Relaxed structures from a DFT study of Si3Ge (P-4m2) with Sb on 2.08% of the Ge sites (2.5×10²⁰ cm⁻³); ordered alloy, periodic array of neutral dopants, at the undoped r2SCAN lattice

They can include metastable forms, forms that only their symmetry keeps from distorting, and reference structures, such as a clean host or a free molecule. Many lattices were held, and may come from another functional.

A doped cell (47 Ge, 1 Sb and 144 Si atoms), relaxed in r2SCAN on the undoped crystal's lattice:
192
Lattice="15.5421 0 0 0 15.5421 0 0 0 16.4779" pbc="T T T"
Sb 0 0 0
Ge 3.922 0 0.017
Ge 7.771 0 0.004
Ge 11.62 0 0.017
Ge 3.893 3.893 0
Ge 7.771 3.887 -0.001
Ge 11.649 3.893 0
Ge 3.887 7.771 0.001
Ge 7.771 7.771 0
Ge 11.655 7.771 0.001
Ge 3.893 11.649 0
Ge 11.649 11.649 0
Ge 7.771 11.655 -0.001
Si 7.771 1.945 1.404
Si 3.894 1.954 1.405
Si 11.649 1.954 1.405
Si 0 5.842 1.412
Si 3.888 5.831 1.407
Si 7.771 5.829 1.404
Si 11.654 5.831 1.407
Si 0 9.7 1.412
Si 3.888 9.711 1.407
Si 7.771 9.714 1.404
Si 11.654 9.711 1.407
Si 3.894 13.588 1.405
Si 7.771 13.597 1.404
Si 11.649 13.588 1.405
Si 0 2.08 1.504
Si 0 13.463 1.504
Si 1.947 5.832 2.748
Si 5.83 5.829 2.748
Si 9.712 5.829 2.748
Si 13.595 5.832 2.748
Si 1.947 9.71 2.748
Si 5.83 9.713 2.748
Si 9.712 9.713 2.748
Si 13.595 9.71 2.748
Si 5.833 1.945 2.752
Si 9.71 1.945 2.752
Si 1.974 1.954 2.778
Si 13.568 1.954 2.778
Si 1.974 13.588 2.778
Si 5.833 13.597 2.752
Si 9.71 13.597 2.752
Si 13.568 13.588 2.778
Si 1.945 0 4.103
Si 5.829 0 4.088
Si 9.713 0 4.088
Si 13.598 0 4.103
Si 1.95 3.901 4.107
Si 5.829 3.889 4.092
Si 9.713 3.889 4.092
Si 13.593 3.901 4.107
Si 1.947 7.771 4.093
Si 5.828 7.771 4.088
Si 9.714 7.771 4.088
Si 13.595 7.771 4.093
Si 1.95 11.641 4.107
Si 13.593 11.641 4.107
Si 5.829 11.653 4.092
Si 9.713 11.653 4.092
Ge 0 0 5.501
Ge 3.893 0 5.5
Ge 7.771 0 5.491
Ge 11.649 0 5.5
Ge 0 3.889 5.501
Ge 3.893 3.891 5.504
Ge 7.771 3.887 5.496
Ge 11.65 3.891 5.504
Ge 0 7.771 5.488
Ge 3.889 7.771 5.496
Ge 7.771 7.771 5.487
Ge 11.653 7.771 5.496
Ge 0 11.654 5.501
Ge 3.893 11.651 5.504
Ge 7.771 11.655 5.496
Ge 11.65 11.651 5.504
Si 0 1.945 6.901
Si 3.888 1.944 6.901
Si 7.771 1.943 6.895
Si 11.654 1.944 6.901
Si 0 5.834 6.899
Si 3.889 5.833 6.904
Si 7.771 5.833 6.893
Si 11.653 5.833 6.904
Si 0 9.708 6.899
Si 3.889 9.709 6.904
Si 7.771 9.709 6.893
Si 11.653 9.709 6.904
Si 0 13.597 6.901
Si 3.888 13.598 6.901
Si 7.771 13.599 6.895
Si 11.654 13.598 6.901
Si 1.944 1.944 8.239
Si 5.832 1.943 8.239
Si 9.711 1.943 8.239
Si 13.598 1.944 8.239
Si 1.943 5.832 8.238
Si 5.834 5.834 8.239
Si 9.708 5.834 8.239
Si 13.599 5.832 8.238
Si 1.943 9.711 8.238
Si 5.834 9.708 8.239
Si 9.708 9.708 8.239
Si 13.599 9.711 8.238
Si 1.944 13.598 8.239
Si 5.832 13.599 8.239
Si 9.711 13.599 8.239
Si 13.598 13.598 8.239
Si 1.945 0 9.576
Si 5.834 0 9.579
Si 9.708 0 9.579
Si 13.597 0 9.576
Si 1.944 3.888 9.577
Si 5.833 3.889 9.574
Si 9.709 3.889 9.574
Si 13.598 3.888 9.577
Si 1.943 7.771 9.583
Si 5.833 7.771 9.585
Si 9.709 7.771 9.585
Si 13.599 7.771 9.583
Si 1.944 11.654 9.577
Si 5.833 11.653 9.574
Si 9.709 11.653 9.574
Si 13.598 11.654 9.577
Ge 0 0 10.976
Ge 3.889 0 10.977
Ge 7.771 0 10.99
Ge 11.654 0 10.977
Ge 0 3.893 10.978
Ge 3.891 3.893 10.974
Ge 7.771 3.889 10.982
Ge 11.651 3.893 10.974
Ge 0 7.771 10.987
Ge 3.887 7.771 10.982
Ge 7.771 7.771 10.991
Ge 11.655 7.771 10.982
Ge 0 11.649 10.978
Ge 3.891 11.65 10.974
Ge 11.651 11.65 10.974
Ge 7.771 11.653 10.982
Si 0 1.945 12.374
Si 3.901 1.95 12.371
Si 7.771 1.947 12.385
Si 11.641 1.95 12.371
Si 0 5.829 12.39
Si 3.889 5.829 12.385
Si 7.771 5.828 12.39
Si 11.653 5.829 12.385
Si 0 9.713 12.39
Si 3.889 9.713 12.385
Si 7.771 9.714 12.39
Si 11.653 9.713 12.385
Si 0 13.598 12.374
Si 3.901 13.593 12.371
Si 7.771 13.595 12.385
Si 11.641 13.593 12.371
Si 5.832 1.947 13.73
Si 9.71 1.947 13.73
Si 1.954 1.974 13.7
Si 13.588 1.974 13.7
Si 1.945 5.833 13.726
Si 5.829 5.83 13.73
Si 9.713 5.83 13.73
Si 13.597 5.833 13.726
Si 1.945 9.71 13.726
Si 5.829 9.712 13.73
Si 9.713 9.712 13.73
Si 13.597 9.71 13.726
Si 1.954 13.568 13.7
Si 5.832 13.595 13.73
Si 9.71 13.595 13.73
Si 13.588 13.568 13.7
Si 2.08 0 14.974
Si 13.463 0 14.974
Si 5.842 0 15.066
Si 9.7 0 15.066
Si 1.954 3.894 15.073
Si 5.831 3.888 15.071
Si 9.711 3.888 15.071
Si 13.588 3.894 15.073
Si 1.945 7.771 15.074
Si 5.829 7.771 15.074
Si 9.714 7.771 15.074
Si 13.597 7.771 15.074
Si 1.954 11.649 15.073
Si 13.588 11.649 15.073
Si 5.831 11.654 15.071
Si 9.711 11.654 15.071
Ge 0 3.922 16.461
Ge 0 7.771 16.474
Ge 0 11.62 16.461
